Relaxed surfaces of Ca3Mg2Ni13 (R-3m)

Miller indices refer to the conventional cell with roughly a = 4.9 Å, c = 35.9 Å. A slab's termination, or an adsorbate's site, needn't be the most stable one. Unless it was free, the lattice is the bulk crystal's, which may come from another functional.

A (0001) slab (6 Ca, 4 Mg and 26 Ni atoms, net moment 11.6 μB), relaxed in r2SCAN+rVV10 with the first 16 atoms held:
36
Lattice="4.8742 0 0 0 8.4423 0 0 0 26.9213" pbc="T T F"
Ni 2.437 1.407 11.523
Ni 0 5.628 11.523
Mg 0 0 12.193
Mg 2.437 4.221 12.193
Ni 2.437 0.01 13.526
Ni 1.227 2.105 13.526
Ni 3.647 2.105 13.526
Ni 0 4.231 13.526
Ni 1.21 6.327 13.526
Ni 3.664 6.327 13.526
Ni 0 2.814 15.439
Ni 2.437 7.035 15.439
Ca 0 0 15.467
Ni 2.437 1.407 15.496
Ca 2.437 4.221 15.467
Ni 0 5.628 15.496
Ni 0 0.006 7.698
Ca 2.437 6.926 7.714
Ca 0 2.897 7.8
Ni 1.225 0.717 9.517
Ni 3.649 0.717 9.517
Ni 0 7.011 9.503
Ni 2.437 2.846 9.592
Ni 1.238 4.903 9.584
Ni 3.637 4.903 9.584
Ca 0 2.803 11.032
Ca 2.437 7.046 11.002
Ni 1.231 2.093 17.425
Ni 3.643 2.093 17.425
Ni 0 4.25 17.44
Ni 1.224 6.342 17.401
Ni 3.65 6.342 17.401
Ni 2.437 8.426 17.39
Mg 0 0.02 18.619
Mg 2.437 4.196 18.671
Ni 0 2.816 19.231

A (0001) slab (3 Ca, 2 Mg and 13 Ni atoms, net moment 5.5 μB), relaxed in r2SCAN+rVV10 with the first 6 atoms held:
18
Lattice="4.8742 0 0 -2.4371 4.2212 0 0 0 25.393" pbc="T T F"
Ni 0 1.417 11.52
Ni -1.21 3.513 11.52
Ni 1.21 3.513 11.52
Ni 0 0 13.432
Ca 2.437 1.407 13.461
Ni 0 2.814 13.489
Ni 2.437 0.003 7.642
Ni 1.221 2.109 7.642
Ni 3.653 2.109 7.642
Ca 0 0 8.898
Ni 0 2.814 9.561
Mg 2.437 1.407 10.15
Ni 0 1.417 15.42
Ni -1.21 3.513 15.42
Ni 1.21 3.513 15.42
Mg 2.437 1.407 16.633
Ni 0 0 17.281
Ca 0 2.814 18.22

A (01-12) slab (9 Ca, 6 Mg and 39 Ni atoms, net moment 17.1 μB), relaxed in r2SCAN+rVV10 with the first 18 atoms held:
54
Lattice="4.8742 0 0 0 12.2295 0 0 0 26.992" pbc="T T F"
Ni 2.437 5.143 11.618
Ca 2.437 11.258 11.618
Ca 0 6.631 11.97
Ni 0 0.915 12.074
Mg 2.437 2.215 12.371
Ni 0 10.907 12.981
Ni 1.227 8.883 13.23
Ni 3.647 8.883 13.23
Ni 2.437 6.772 13.449
Ni 1.219 4.658 13.672
Ni 3.656 4.658 13.672
Ni 0 2.543 13.895
Ni 1.21 0.433 14.113
Ni 3.664 0.433 14.113
Ni 2.437 10.638 14.363
Mg 0 7.1 14.972
Ni 2.437 8.401 15.269
Ca 2.437 2.685 15.374
Ca 0 12.204 7.538
Ca 2.437 7.671 7.589
Ni 0 6.059 7.681
Ni 2.437 1.892 8.084
Mg 0 3.383 8.249
Ni 2.437 11.88 8.925
Ni 1.237 9.853 9.19
Ni 3.637 9.853 9.19
Ni 0 7.765 9.306
Ni 1.261 5.662 9.528
Ni 3.613 5.662 9.528
Ni 2.437 3.547 9.725
Ni 1.207 1.423 10.01
Ni 3.668 1.423 10.01
Ni 0 11.621 10.226
Mg 2.437 8.021 10.775
Ni 0 9.373 11.161
Ca 0 3.673 11.268
Ca 0 10.282 15.722
Ni 0 4.133 15.759
Ca 2.437 5.626 16.043
Ni 2.437 12.128 16.184
Mg 0 1.267 16.514
Ni 1.218 7.859 17.301
Ni 3.656 7.859 17.301
Ni 2.437 9.866 17.365
Ni 0 5.736 17.681
Ni 1.225 3.65 17.791
Ni 3.649 3.65 17.791
Ni 2.437 1.58 17.953
Ni 1.193 11.737 18.144
Ni 3.681 11.737 18.144
Ni 0 9.668 18.345
Mg 2.437 5.987 18.983
Ni 0 7.447 19.233
Ca 0 1.822 19.589

A (10-11) slab (9 Ca, 6 Mg and 39 Ni atoms, net moment 16.5 μB), relaxed in r2SCAN+rVV10 with the first 18 atoms held:
54
Lattice="4.8742 0 0 -2.4371 11.9842 0 0 0 27.1295" pbc="T T F"
Ni 2.437 0.137 11.702
Ni 1.227 2.175 12.164
Ni 3.647 2.175 12.164
Ca 0 7.758 12.218
Ni 2.437 6.24 12.397
Ca 0 4.722 12.577
Ni -1.227 10.305 12.63
Ni 1.227 10.305 12.63
Ni 0 0.359 13.093
Ni 2.437 8.398 13.559
Mg 2.437 3.747 14.109
Ni 0 2.424 14.276
Ca 2.437 0.496 14.493
Ni -1.219 6.488 14.493
Ni 1.219 6.488 14.493
Ni 2.437 10.551 14.711
Mg 0 9.228 14.878
Ni 0 4.578 15.428
Ca 2.437 7.517 7.595
Ni 2.437 11.575 7.709
Ca 2.437 4.143 7.939
Ni 1.163 1.649 8.146
Ni 3.711 1.649 8.146
Ni 0 5.783 8.294
Ni -1.231 9.791 8.605
Ni 1.231 9.791 8.605
Ni 0 11.795 8.656
Ni 0 7.871 9.34
Mg 0 3.322 9.895
Ni 2.437 1.932 10.095
Ni 1.261 5.972 10.22
Ni 3.613 5.972 10.22
Ca 2.437 11.981 10.345
Mg 2.437 8.618 10.643
Ni 0 10.07 10.557
Ni 2.437 4.07 11.156
Ni 0 0.646 15.943
Ni 1.193 2.67 16.393
Ni 3.682 2.67 16.393
Ca 2.437 8.244 16.401
Ni 0 6.737 16.576
Ca 2.437 5.227 16.729
Ni -1.221 10.798 16.814
Ni 1.221 10.798 16.814
Ni 2.437 0.854 17.308
Ni 0 8.904 17.836
Ni 2.437 3.034 18.372
Mg 0 4.436 18.445
Ni -1.195 6.973 18.65
Ni 1.195 6.973 18.65
Ca 0 1.021 18.79
Ni 0 10.985 18.803
Mg 2.437 9.513 19.082
Ni 2.437 5.115 19.404

A (10-14) slab (9 Ca, 6 Mg and 39 Ni atoms, net moment 15.9 μB), relaxed in r2SCAN+rVV10 with the first 22 atoms held:
54
Lattice="4.8742 0 0 0 13.1651 0 0 0 27.2144" pbc="T T F"
Ni 0 9.602 11.493
Ni 1.21 0.85 11.746
Ni 3.664 0.85 11.746
Ni 0 11.936 11.957
Mg 2.437 8.4 12.072
Ni 1.219 5.68 12.581
Ni 3.656 5.68 12.581
Mg 0 2.96 13.089
Ni 2.437 12.589 13.204
Ni 1.227 10.51 13.415
Ni 3.647 10.51 13.415
Ni 2.437 1.759 13.668
Ca 0 7.964 13.835
Ni 2.437 4.167 14.074
Ca 0 0 14.489
Ni 2.437 6.583 14.489
Ni 2.437 8.998 14.903
Ca 0 5.201 15.142
Ni 2.437 11.406 15.309
Ni 1.227 2.655 15.562
Ni 3.647 2.655 15.562
Ni 2.437 0.576 15.773
Ca 0 1.638 7.252
Ni 1.261 12.311 8.043
Ni 3.613 12.311 8.043
Ni 2.437 10.218 8.328
Ni 1.238 3.649 8.855
Ni 3.636 3.649 8.855
Ni 0 10.683 9.117
Mg 2.437 1.174 9.328
Ca 2.437 6.248 9.398
Ni 1.232 8.761 9.733
Ni 3.642 8.761 9.733
Ni 0 13.098 9.854
Ni 0 2.282 10.263
Ni 0 4.771 10.619
Ca 2.437 11.379 10.699
Ni 0 7.147 11.046
Ca 2.437 3.481 11.334
Mg 0 10.164 15.955
Ni 1.238 7.486 16.364
Ni 3.637 7.486 16.364
Ni 0 1.226 17.009
Mg 2.437 5.09 17.031
Ni 1.232 12.285 17.19
Ni 3.642 12.285 17.19
Ni 0 3.654 17.35
Ni 0 6.018 17.758
Ca 2.437 9.473 17.959
Ni 0 8.454 18.087
Ca 2.437 1.97 18.315
Ni 0 10.83 18.617
Ni 0 13.11 19.012
Mg 2.437 12.137 19.589

A (10-17) slab (12 Ca, 8 Mg and 52 Ni atoms, net moment 21.5 μB), relaxed in r2SCAN+rVV10 with the first 30 atoms held:
72
Lattice="4.8742 0 0 -2.4371 15.4484 0 0 0 28.6794" pbc="T T F"
Ni 0 3.566 11.864
Mg 0 7.905 11.926
Ni 0 1.19 11.991
Ni 2.437 14.204 12.193
Ni 2.437 11.761 12.388
Ni 2.437 9.318 12.583
Mg 2.437 0.169 12.85
Ni 2.437 6.884 12.784
Ni 2.437 4.507 12.912
Ca 0 10.584 13.362
Ni 1.227 2.545 13.629
Ni 3.647 2.545 13.629
Ca 0 5.383 14.014
Ni -1.219 13.107 14.014
Ni 1.219 13.107 14.014
Ni -1.227 8.22 14.399
Ni 1.227 8.22 14.399
Ca 0 0.181 14.665
Ni 2.437 6.258 15.116
Ni 2.437 3.881 15.243
Mg 2.437 10.597 15.178
Ni 2.437 1.447 15.445
Ni 0 14.452 15.64
Ni 0 12.01 15.835
Ni 0 9.576 16.036
Mg 0 2.86 16.102
Ni 0 7.199 16.164
Ca 2.437 13.275 16.614
Ni 1.21 5.236 16.881
Ni 3.664 5.236 16.881
Ca 2.437 15.353 7.564
Ni 1.231 2.801 8.034
Ni 3.643 2.801 8.034
Ni 2.437 0.88 8.676
Mg 2.437 5.075 8.707
Ni 0 13.882 8.87
Ni 0 11.496 9.082
Ni 0 6.623 9.438
Ni 0 9.048 9.377
Ni 0 4.205 9.523
Mg 2.437 12.587 9.549
Ni 0 1.736 9.67
Ca 2.437 8.067 9.784
Ni -1.244 15.238 10.374
Ni 1.244 15.238 10.374
Ca 2.437 2.668 10.798
Ni -1.24 10.419 10.793
Ni 1.24 10.419 10.793
Ni 1.227 5.554 11.145
Ni 3.648 5.554 11.145
Ca 0 12.929 11.434
Ni 1.249 0.33 17.348
Ni 3.625 0.33 17.348
Ca 2.437 8.092 17.27
Ni -1.208 10.925 17.62
Ni 1.208 10.925 17.62
Ca 2.437 2.813 17.928
Ni 0 6.604 18.495
Mg 0 13.211 18.484
Ni 0 9.138 18.624
Ni 0 4.214 18.696
Ni 0 1.679 18.962
Ni 2.437 14.638 18.993
Ni 2.437 12.276 19.156
Mg 2.437 5.529 19.301
Ni 2.437 9.858 19.332
Ni 1.269 7.826 20.048
Ni 3.606 7.826 20.048
Ca 2.437 0.458 20.265
Ni 1.24 3.185 20.384
Ni 3.634 3.185 20.384
Ca 0 5.591 21.41

A (1 0 -1 10) slab (12 Ca, 8 Mg and 52 Ni atoms, net moment 22.3 μB), relaxed in r2SCAN+rVV10 with the first 26 atoms held:
72
Lattice="4.8742 0 0 0 18.4289 0 0 0 26.1682" pbc="T T F"
Ni 0 15.353 11.288
Ca 0 4.096 11.525
Ni 2.437 0.353 11.609
Ni 1.219 6.694 11.721
Ni 3.656 6.694 11.721
Ni 0 13.036 11.833
Ca 2.437 9.293 11.917
Ni 2.437 16.464 12.154
Ni 0 10.676 12.461
Mg 2.437 12.183 12.858
Ni 1.227 1.952 12.962
Ni 3.647 1.952 12.962
Ni 0 8.306 13.084
Ca 0 17.52 13.084
Ni 1.227 14.659 13.206
Ni 3.647 14.659 13.206
Mg 2.437 4.429 13.31
Ni 0 5.936 13.707
Ni 2.437 0.147 14.015
Ni 0 3.575 14.335
Ca 2.437 7.319 14.251
Ni 1.219 9.917 14.447
Ni 3.656 9.917 14.447
Ca 0 12.516 14.643
Ni 2.437 16.259 14.559
Ni 0 1.258 14.88
Ni 1.232 13.914 7.637
Ni 3.642 13.914 7.637
Ca 0 10.997 7.675
Mg 2.437 16.281 7.909
Ni 0 17.753 8.326
Ca 2.437 1.029 8.365
Ni 2.437 12.149 8.614
Ca 0 6.067 8.796
Ni 0 15.522 8.889
Ni 1.19 3.419 9.171
Ni 3.684 3.419 9.171
Ni 2.437 9.775 9.209
Ni 0 13.157 9.44
Ni 2.437 7.51 9.835
Mg 0 8.873 10.237
Ni 1.232 17.184 10.23
Ni 3.643 17.184 10.23
Ni 2.437 5.11 10.32
Ca 2.437 14.277 10.399
Mg 0 1.185 10.521
Ni 1.201 11.385 10.483
Ni 3.673 11.385 10.483
Ni 2.437 2.646 10.99
Ni 2.437 13.943 15.157
Ni 1.215 5.207 15.644
Ni 3.659 5.207 15.644
Mg 0 15.428 15.625
Ca 2.437 2.351 15.785
Ni 2.437 11.489 15.847
Ni 1.23 17.877 15.932
Ni 3.644 17.877 15.932
Mg 0 7.618 16.081
Ni 2.437 9.101 16.317
Ni 0 3.609 16.845
Ni 2.437 6.805 16.919
Ni 1.222 13.205 17.022
Ni 3.652 13.205 17.022
Ni 0 1.078 17.271
Ca 0 10.582 17.384
Ni 2.437 4.461 17.537
Ca 2.437 15.677 17.705
Ni 0 17.151 17.803
Mg 2.437 0.343 18.243
Ni 0 14.794 18.199
Ni 1.239 2.661 18.531
Ni 3.636 2.661 18.531

A (11-29) slab (15 Ca, 10 Mg and 65 Ni atoms, net moment 27.7 μB), relaxed in r2SCAN+rVV10 with the first 25 atoms held:
90
Lattice="8.4423 0 0 -1.4071 13.9677 0 0 0 25.3804" pbc="T T F"
Ca 4.221 12.633 10.863
Mg 7.035 3.524 10.987
Ni 7.025 9.243 11.641
Ni 2.824 4.66 11.686
Ni 0 13.935 11.663
Mg 2.814 10.379 12.339
Ca 5.628 1.27 12.463
Ni 0 1.677 12.713
Ni 0.698 4.018 12.731
Ni 4.92 4.027 12.716
Ni 1.407 6.289 12.686
Ni 4.221 6.338 12.716
Ca 7.035 6.314 12.701
Ni 0.709 8.601 12.686
Ni 4.93 8.61 12.671
Ni 5.628 10.95 12.689
Ni 2.111 13.297 12.701
Ni 6.332 13.297 12.701
Ca 0 11.357 12.94
Mg 2.814 2.248 13.064
Ni 2.804 7.967 13.717
Ni 4.221 12.66 13.74
Ni 7.045 3.384 13.762
Mg 7.035 9.104 14.415
Ca 0 13.962 14.54
Ni 1.424 2.672 7.739
Ni 2.809 7.136 7.764
Ca 5.734 3.785 7.91
Ca -0.186 13.838 8.162
Ca 7.03 8.842 8.334
Mg 2.92 13.099 8.256
Ni 3.457 1.922 8.627
Ni 1.487 8.83 8.636
Ni 4.14 8.885 8.636
Ni 0.828 11.128 8.608
Ni 4.939 11.213 8.647
Ni 7.757 1.931 8.691
Ni 0.035 4.231 8.711
Ni 0.751 6.523 8.663
Ni 4.822 6.574 8.698
Ni 5.536 13.521 8.682
Mg 2.774 4.755 8.907
Ni 5.603 1.307 9.494
Ni 7.021 5.922 9.574
Ni 2.837 10.576 9.579
Mg 7.074 11.706 10.229
Ca 1.419 2.466 10.421
Ni 1.357 12.294 10.546
Ni 3.496 0.595 10.575
Ni 7.774 0.574 10.629
Ni 4.261 2.995 10.591
Ni 4.93 5.276 10.639
Ni 5.683 7.605 10.576
Ni -0.06 7.652 10.568
Ni 0.695 9.892 10.614
Ni 4.975 9.887 10.61
Ni 0.688 5.316 10.686
Ca 2.814 7.575 10.676
Ca 2.812 5.047 14.725
Ni 4.935 7.326 14.721
Ni 0.655 2.741 14.793
Ni 4.937 2.727 14.791
Ni -0.067 5.025 14.827
Ni 5.681 4.974 14.844
Ni 0.697 7.346 14.76
Ni 1.379 9.622 14.803
Ni 2.14 12.033 14.812
Ni 6.296 12.054 14.767
Ni 4.275 0.333 14.853
Ca 4.204 10.151 15.027
Mg 6.989 0.902 15.188
Ni 2.799 2.051 15.828
Ni 7.044 6.721 15.816
Ni 0.029 11.342 15.857
Mg 2.851 7.854 16.492
Ni 6.417 10.653 16.646
Ni 0.81 6.041 16.701
Ni 4.871 6.127 16.744
Ni 5.628 8.434 16.681
Ni 7.109 13.08 16.723
Ni 0.694 1.415 16.758
Ni 4.81 1.479 16.798
Ni 1.493 3.734 16.773
Ni 4.154 3.797 16.761
Ni 2.064 10.752 16.762
Ca 7.045 3.787 17.066
Ca 4.394 12.655 17.226
Mg 1.308 13.524 17.153
Ca -0.078 8.777 17.478
Ni 2.823 5.484 17.637
